Relaxed structures from a DFT study of these cases:
- a 2-atom Ni cluster on a free monolayer of MoS2, with one top S in 16 missing
- a single Ni adatom on a free monolayer of MoS2, with one top S in 16 missing
- a 3-atom Ni cluster on a free monolayer of MoS2, with one top S in 16 missing
- a 4-atom Ni cluster on a free monolayer of MoS2, with one top S in 16 missing
- a 5-atom Ni cluster on a free monolayer of MoS2, with one top S in 16 missing
- a 6-atom Ni cluster on a free monolayer of MoS2, with one top S in 16 missing

They can include metastable forms and reference structures, such as a clean host or a free molecule. Learned potentials proposed many of the starting structures, and made any amorphous part.

A slab (Mo16Ni5S31, net moment 2 μB), relaxed in PBEsol with the first atom held:
52
Lattice="12.6927 0 0 -6.3464 10.9922 0 0 0 21.7" pbc="T T F"
S 1.587 0.916 2.052
S 11.091 0.926 2.04
S 7.926 6.375 2.045
S 3.137 9.135 2.04
S 6.334 9.144 1.966
S -3.164 9.15 2.045
S 4.753 0.915 2.093
S 7.927 0.897 2.103
S 3.169 3.644 2.114
S 6.324 3.637 2.093
S 9.517 3.632 2.103
S -0.013 3.662 2.1
S -1.586 6.389 2.107
S 1.562 6.391 2.1
S 4.74 6.378 2.052
S 0.007 9.144 2.103
Mo 6.338 7.36 3.518
Mo -4.812 10.034 3.518
Mo 4.771 10.047 3.504
Mo -0.007 1.798 3.617
Mo 9.517 1.795 3.649
Mo 7.913 4.542 3.629
Mo -3.197 7.32 3.584
Mo 3.179 7.317 3.617
Mo -1.583 10.079 3.629
Mo 1.597 10.064 3.649
Mo 3.163 1.801 3.652
Mo 6.338 1.814 3.651
Mo -1.604 4.559 3.661
Mo 1.578 4.562 3.653
Mo 4.762 4.57 3.652
Mo -0.01 7.32 3.661
S 1.521 0.809 5.17
S 11.161 0.813 5.162
S 4.753 0.899 5.197
S 7.933 0.893 5.202
S -0.008 3.627 5.185
S 3.167 3.645 5.197
S 6.338 3.644 5.197
S 9.5 3.635 5.192
S 1.595 6.403 5.185
S 7.846 6.395 5.166
S 4.801 6.488 5.169
S 3.27 9.132 5.161
S -3.222 9.211 5.165
S -0.004 9.157 5.192
S -1.608 6.402 5.252
Ni 5.227 9.785 5.99
Ni 6.417 7.723 6.097
Ni -5.088 9.781 6.099
Ni -3.316 7.388 6.157
Ni 6.332 9.142 7.865

A slab (Mo16Ni5S31, net moment 2 μB), relaxed in rev-vdW-DF2 with the first atom held:
52
Lattice="12.6927 0 0 -6.3464 10.9922 0 0 0 21.7" pbc="T T F"
S 1.587 0.916 2.052
S 11.094 0.928 2.038
S 3.147 9.15 2.038
S 6.335 9.155 1.975
S 4.755 0.924 2.086
S 7.925 0.911 2.092
S 6.329 3.649 2.086
S 9.516 3.648 2.093
S -0.009 3.672 2.088
S 3.168 3.656 2.102
S -1.588 6.403 2.102
S 1.566 6.401 2.088
S 4.75 6.396 2.051
S 7.927 6.397 2.055
S -3.171 9.158 2.055
S 0.003 9.155 2.092
Mo 4.776 10.057 3.535
Mo -0.005 1.811 3.627
Mo 7.914 4.555 3.645
Mo -3.192 7.329 3.615
Mo 3.179 7.329 3.627
Mo 6.339 7.377 3.551
Mo -4.817 10.042 3.552
Mo -1.582 10.09 3.645
Mo 3.166 1.814 3.662
Mo 6.34 1.826 3.665
Mo 9.515 1.809 3.656
Mo -1.6 4.568 3.67
Mo 1.58 4.574 3.663
Mo 4.763 4.58 3.661
Mo -0.005 7.331 3.669
Mo 1.595 10.077 3.656
S 1.527 0.84 5.206
S 11.154 0.844 5.197
S 4.753 0.912 5.23
S 7.936 0.904 5.23
S -0.005 3.638 5.215
S 9.504 3.646 5.222
S 3.169 3.656 5.227
S 6.336 3.657 5.229
S 1.598 6.415 5.215
S 7.852 6.401 5.214
S 4.787 6.487 5.205
S 3.251 9.142 5.196
S -3.214 9.222 5.212
S -0.001 9.167 5.222
S -1.582 6.4 5.285
Ni 5.218 9.807 6.061
Ni -3.287 7.386 6.231
Ni 6.408 7.735 6.169
Ni -5.094 9.799 6.176
Ni 6.31 9.156 7.976

A slab (Mo16Ni6S31, net moment 2 μB), relaxed in r2SCAN+rVV10 with the first atom held:
53
Lattice="12.6927 0 0 -6.3464 10.9922 0 0 0 21.7" pbc="T T F"
S 1.587 0.916 2.052
S 4.76 0.907 2.003
S 7.928 0.909 1.999
S 9.518 3.639 2.016
S 3.181 3.653 2.018
S 6.34 3.652 2.014
S -1.58 6.359 2
S 1.578 6.36 2.001
S 4.75 6.385 1.987
S 7.94 6.382 1.97
S -3.161 9.132 1.991
S -0.001 9.126 1.983
S 3.171 9.14 1.995
S 6.359 9.171 2.019
S 11.108 0.888 2.063
S 0.001 3.589 2.053
Mo -3.169 7.285 3.546
Mo 3.162 7.296 3.55
Mo 6.356 7.316 3.506
Mo -4.722 10.053 3.548
Mo -1.57 10.052 3.546
Mo 1.567 10.063 3.542
Mo 0.001 1.789 3.646
Mo 3.201 1.834 3.58
Mo 6.346 1.815 3.564
Mo 9.488 1.814 3.58
Mo -1.587 4.543 3.578
Mo 1.587 4.547 3.581
Mo 4.761 4.569 3.578
Mo 7.93 4.568 3.562
Mo 0 7.294 3.551
Mo 4.748 10.022 3.564
S 4.78 0.886 5.118
S 7.907 0.885 5.121
S 6.351 3.65 5.122
S 3.19 3.662 5.139
S 9.5 3.656 5.131
S -1.584 6.381 5.112
S 1.577 6.385 5.114
S 7.908 6.44 5.096
S 4.781 6.467 5.111
S -3.123 9.085 5.119
S -0.002 9.131 5.102
S 3.106 9.099 5.117
S 11.009 0.839 5.191
S 1.682 0.884 5.193
S -0.004 3.653 5.156
Ni 6.392 9.085 5.216
Ni 0.007 0.455 6.415
Ni 4.51 9.96 6.395
Ni -4.497 10.062 6.355
Ni 5.321 7.787 6.766
Ni 6.423 9.522 7.753

A slab (Mo16Ni6S31, net moment 2 μB), relaxed in r2SCAN+rVV10 with the first atom held:
53
Lattice="12.6927 0 0 -6.3464 10.9922 0 0 0 21.7" pbc="T T F"
S 1.587 0.916 2.052
S 4.752 0.878 2.034
S 7.972 0.878 2.035
S -3.149 9.12 2.047
S 0.016 9.123 2.05
S 3.182 9.12 2.046
S 11.137 0.915 2.052
S 0.014 3.644 2.106
S 3.177 3.646 2.08
S 9.547 3.646 2.082
S 6.362 3.651 2.074
S -1.58 6.385 2.097
S 1.611 6.386 2.097
S 4.755 6.378 2.097
S 7.969 6.378 2.097
S 6.362 9.105 2.179
Mo 3.185 1.806 3.617
Mo 6.362 1.766 3.578
Mo 9.54 1.806 3.618
Mo 4.757 4.539 3.616
Mo 7.966 4.54 3.616
Mo 6.361 7.22 3.647
Mo 0.015 7.303 3.636
Mo -1.567 10.04 3.6
Mo 1.599 10.04 3.6
Mo -4.683 10.095 3.603
Mo 4.715 10.094 3.604
Mo 0.016 1.81 3.655
Mo -1.571 4.561 3.66
Mo 1.601 4.561 3.658
Mo -3.137 7.325 3.656
Mo 3.169 7.325 3.655
S 4.79 0.879 5.143
S 7.935 0.878 5.143
S 1.629 0.909 5.234
S 11.097 0.906 5.234
S 6.362 3.501 5.209
S 0.016 3.641 5.212
S 3.16 3.599 5.246
S 9.562 3.599 5.246
S -1.557 6.4 5.207
S 1.589 6.399 5.205
S 0.016 9.145 5.165
S -3.126 9.177 5.236
S 3.159 9.175 5.235
S 4.686 6.37 5.33
S 8.039 6.369 5.331
Ni 5.192 8.466 5.593
Ni 7.534 8.465 5.589
Ni 6.364 10.49 5.577
Ni 4.861 4.503 6.247
Ni 7.861 4.502 6.248
Ni 6.362 6.498 6.545

A slab (Mo16Ni6S31, net moment 2 μB), relaxed in r2SCAN+rVV10 with the first atom held:
53
Lattice="12.6927 0 0 -6.3464 10.9922 0 0 0 21.7" pbc="T T F"
S 1.587 0.916 2.052
S 11.08 0.95 2.022
S 3.119 9.138 2.026
S 6.354 9.145 2.035
S 4.755 0.907 2.084
S 7.912 0.909 2.084
S 6.338 3.646 2.082
S -0.017 3.672 2.064
S 3.156 3.655 2.067
S 9.498 3.662 2.08
S -1.605 6.407 2.086
S 1.558 6.399 2.066
S 4.748 6.39 2.053
S 7.927 6.397 2.077
S -3.174 9.145 2.075
S -0.017 9.152 2.081
Mo 4.733 10.077 3.511
Mo -0.006 1.832 3.604
Mo 3.166 1.827 3.627
Mo 6.333 1.821 3.647
Mo 9.499 1.833 3.631
Mo -1.604 4.571 3.636
Mo 1.571 4.573 3.626
Mo 4.747 4.559 3.623
Mo 7.912 4.568 3.642
Mo -0.015 7.321 3.638
Mo 3.156 7.308 3.607
Mo 6.323 7.321 3.582
Mo -4.771 10.082 3.581
Mo -1.595 10.072 3.64
Mo 1.567 10.066 3.635
Mo -3.189 7.319 3.651
S 11.133 0.861 5.136
S 3.227 9.137 5.143
S 1.56 0.919 5.216
S 4.739 0.908 5.195
S 7.923 0.905 5.192
S -0.014 3.651 5.177
S 3.158 3.655 5.181
S 6.326 3.658 5.195
S 9.505 3.654 5.195
S -1.593 6.396 5.193
S 1.576 6.404 5.179
S 4.725 6.394 5.205
S 7.906 6.424 5.21
S -3.185 9.144 5.215
S -0.008 9.152 5.196
Ni 6.238 9.24 5.177
Ni 6.322 7.279 6.364
Ni -4.665 10.115 6.361
Ni 4.585 8.871 6.827
Ni 5.768 10.84 6.764
Ni 6.638 8.974 7.863

A slab (Mo16Ni6S31, net moment 2 μB), relaxed in r2SCAN+rVV10 with the first atom held:
53
Lattice="12.6927 0 0 -6.3464 10.9922 0 0 0 21.7" pbc="T T F"
S 1.587 0.916 2.052
S 4.783 0.877 2.074
S 7.955 0.869 2.102
S 11.113 0.853 2.103
S -0.023 3.648 2.083
S 3.16 3.637 2.054
S 6.362 3.612 2.074
S 9.532 3.608 2.098
S -1.625 6.4 2.129
S 1.559 6.389 2.082
S 4.73 6.36 2.052
S 7.949 6.357 2.111
S -3.147 9.123 2.111
S 0.025 9.126 2.098
S 3.201 9.134 2.103
S 6.375 9.11 2.105
Mo -0.005 1.815 3.64
Mo 3.187 1.816 3.615
Mo 6.357 1.792 3.643
Mo 4.751 4.525 3.615
Mo 1.578 4.551 3.629
Mo 6.317 7.237 3.599
Mo 3.156 7.289 3.64
Mo 4.809 10.014 3.644
Mo -4.726 10.096 3.599
Mo 9.532 1.78 3.663
Mo 7.936 4.508 3.651
Mo -1.597 4.55 3.66
Mo -3.194 7.306 3.704
Mo -0.009 7.301 3.66
Mo 1.608 10.041 3.663
Mo -1.553 10.058 3.651
S 4.766 0.904 5.19
S 7.941 0.877 5.214
S 11.152 0.878 5.249
S 1.585 0.964 5.186
S 0.001 3.649 5.197
S 3.171 3.631 5.177
S 6.33 3.614 5.19
S 9.524 3.61 5.216
S 4.688 6.338 5.186
S -1.587 6.378 5.227
S 1.571 6.368 5.196
S 0.019 9.132 5.216
S 3.199 9.088 5.249
S 7.848 6.311 5.257
Ni 6.552 9.007 5.265
S -3.158 9.232 5.257
Ni 4.832 10 6.324
Ni 6.166 7.061 6.463
Ni -4.357 7.977 6.481
Ni -4.648 10.315 6.463
Ni 6.473 9.053 7.664

A slab (Mo16Ni6S31), relaxed in PBEsol with the first atom held:
53
Lattice="12.6927 0 0 -6.3464 10.9922 0 0 0 21.7" pbc="T T F"
S 1.587 0.916 2.052
S 4.751 0.874 2.034
S 7.977 0.874 2.035
S -3.135 9.107 2.036
S 0.018 9.103 2.048
S 3.172 9.107 2.036
S 11.142 0.916 2.053
S 0.019 3.628 2.116
S 3.175 3.646 2.084
S 9.552 3.645 2.084
S 6.364 3.659 2.082
S -1.578 6.38 2.106
S 1.614 6.379 2.107
S 4.757 6.379 2.103
S 7.971 6.379 2.104
S 6.364 9.098 2.189
Mo 3.183 1.807 3.61
Mo 6.364 1.763 3.565
Mo 9.546 1.807 3.61
Mo 4.746 4.54 3.62
Mo 7.983 4.54 3.62
Mo 0.018 7.299 3.637
Mo -1.556 10.024 3.591
Mo 1.592 10.024 3.591
Mo -4.656 10.085 3.585
Mo 4.692 10.085 3.586
Mo 0.018 1.793 3.66
Mo -1.567 4.551 3.656
Mo 1.603 4.551 3.658
Mo 6.364 7.215 3.656
Mo -3.14 7.323 3.66
Mo 3.176 7.323 3.659
S 4.794 0.874 5.119
S 7.934 0.874 5.119
S 1.646 0.887 5.217
S 11.084 0.887 5.217
S 6.364 3.498 5.189
S 0.017 3.63 5.207
S 3.156 3.589 5.233
S 9.573 3.59 5.233
S -1.555 6.392 5.198
S 1.592 6.393 5.198
S 0.018 9.138 5.157
S -3.118 9.177 5.211
S 3.154 9.177 5.212
S 4.67 6.356 5.305
S 8.059 6.356 5.305
Ni 6.365 10.501 5.51
Ni 5.16 8.45 5.559
Ni 7.568 8.45 5.557
Ni 4.858 4.488 6.231
Ni 7.871 4.488 6.231
Ni 6.364 6.49 6.479

A slab (Mo16Ni6S31), relaxed in rev-vdW-DF2 with the first atom held:
53
Lattice="12.6927 0 0 -6.3464 10.9922 0 0 0 21.7" pbc="T T F"
S 1.587 0.916 2.052
S 4.751 0.888 2.023
S 7.976 0.889 2.024
S -3.147 9.121 2.041
S 0.017 9.119 2.036
S 3.181 9.122 2.04
S 11.137 0.917 2.052
S 0.015 3.644 2.111
S 3.179 3.66 2.082
S 6.364 3.676 2.085
S 9.55 3.661 2.084
S -1.584 6.386 2.104
S 1.619 6.388 2.103
S 4.766 6.393 2.114
S 7.961 6.392 2.115
S 6.363 9.117 2.192
Mo 3.183 1.818 3.621
Mo 6.363 1.777 3.577
Mo 9.543 1.818 3.623
Mo 4.746 4.551 3.648
Mo 7.98 4.551 3.649
Mo 0.017 7.312 3.644
Mo -1.556 10.04 3.601
Mo 1.589 10.04 3.601
Mo -4.667 10.092 3.617
Mo 4.7 10.092 3.616
Mo 0.017 1.802 3.67
Mo -1.566 4.564 3.678
Mo 1.6 4.564 3.674
Mo 6.363 7.245 3.687
Mo -3.143 7.334 3.679
Mo 3.178 7.334 3.678
S 4.795 0.885 5.15
S 7.93 0.885 5.151
S 6.363 3.502 5.231
S 0.019 3.634 5.243
S -1.552 6.41 5.234
S 1.587 6.407 5.232
S 0.017 9.149 5.187
S 1.65 0.911 5.255
S 11.077 0.91 5.255
S 3.143 3.593 5.267
S 9.583 3.592 5.269
S -3.103 9.19 5.252
S 3.137 9.19 5.251
S 4.677 6.364 5.351
S 8.05 6.364 5.353
Ni 5.158 8.471 5.641
Ni 7.568 8.471 5.639
Ni 6.364 10.516 5.595
Ni 4.845 4.484 6.304
Ni 7.881 4.484 6.305
Ni 6.363 6.497 6.589

A slab (Mo16Ni6S31, net moment 2 μB), relaxed in PBEsol with the first atom held:
53
Lattice="12.6927 0 0 -6.3464 10.9922 0 0 0 21.7" pbc="T T F"
S 1.587 0.916 2.052
S 11.079 0.954 2.026
S -0.024 3.684 2.049
S 1.554 6.416 2.049
S 3.124 9.159 2.025
S 4.759 0.916 2.077
S 7.916 0.922 2.084
S 3.16 3.667 2.051
S 6.343 3.659 2.077
S 9.497 3.67 2.077
S -1.618 6.426 2.082
S 4.757 6.405 2.051
S 7.923 6.412 2.088
S 6.359 9.149 2.058
S -3.182 9.163 2.087
S -0.02 9.171 2.077
Mo 4.734 10.087 3.516
Mo -0.007 1.847 3.585
Mo 3.169 1.841 3.607
Mo 6.334 1.835 3.635
Mo 9.505 1.842 3.627
Mo -1.604 4.586 3.618
Mo 1.569 4.586 3.598
Mo 4.746 4.573 3.606
Mo 7.915 4.577 3.635
Mo -0.017 7.335 3.618
Mo 3.154 7.321 3.584
Mo 6.322 7.326 3.592
Mo -4.773 10.092 3.593
Mo -1.596 10.087 3.634
Mo 1.567 10.078 3.626
Mo -3.194 7.336 3.65
S 11.145 0.881 5.124
S -0.01 3.669 5.146
S 3.154 3.671 5.149
S 1.574 6.413 5.146
S 3.219 9.138 5.124
S 4.738 0.927 5.174
S 7.922 0.918 5.174
S 1.563 0.964 5.188
S 6.321 3.671 5.174
S 9.512 3.666 5.176
S -1.588 6.409 5.173
S 4.703 6.402 5.187
S 7.922 6.414 5.211
S -3.183 9.162 5.21
S -0.008 9.161 5.175
Ni 6.223 9.227 5.25
Ni 6.304 7.218 6.328
Ni -4.691 10.158 6.328
Ni 4.549 8.865 6.762
Ni 5.706 10.865 6.763
Ni 6.635 8.99 7.766

A slab (Mo16Ni6S31, net moment 2 μB), relaxed in rev-vdW-DF2 with the first atom held:
53
Lattice="12.6927 0 0 -6.3464 10.9922 0 0 0 21.7" pbc="T T F"
S 1.587 0.916 2.052
S 11.081 0.957 2.018
S 3.121 9.156 2.018
S 6.354 9.152 2.047
S 4.756 0.917 2.075
S 7.914 0.923 2.078
S -0.02 3.684 2.053
S 3.161 3.668 2.057
S 6.34 3.662 2.076
S 9.496 3.675 2.074
S -1.615 6.424 2.08
S 1.556 6.414 2.053
S 4.757 6.407 2.053
S 7.92 6.416 2.084
S -3.185 9.164 2.084
S -0.024 9.169 2.075
Mo 4.729 10.089 3.524
Mo -0.006 1.845 3.604
Mo 3.169 1.84 3.628
Mo 9.503 1.844 3.638
Mo -1.604 4.585 3.638
Mo 1.57 4.586 3.624
Mo 4.748 4.575 3.628
Mo -0.017 7.335 3.638
Mo 3.155 7.322 3.605
Mo 6.322 7.336 3.611
Mo -4.782 10.088 3.61
Mo 1.565 10.079 3.639
Mo 6.334 1.835 3.65
Mo 7.914 4.58 3.651
Mo -3.192 7.335 3.663
Mo -1.599 10.087 3.652
S 4.741 0.927 5.213
S 7.924 0.918 5.208
S 11.14 0.878 5.158
S 1.565 0.954 5.226
S -0.013 3.666 5.188
S 3.157 3.67 5.193
S 6.325 3.669 5.213
S 9.51 3.664 5.212
S -1.59 6.41 5.21
S 1.575 6.416 5.188
S 4.713 6.407 5.226
S 7.923 6.421 5.245
S 3.219 9.144 5.158
S -3.19 9.16 5.244
S -0.009 9.162 5.213
Ni 6.207 9.238 5.274
Ni 6.317 7.246 6.413
Ni -4.706 10.136 6.415
Ni 4.523 8.885 6.855
Ni 5.679 10.878 6.857
Ni 6.62 8.998 7.902
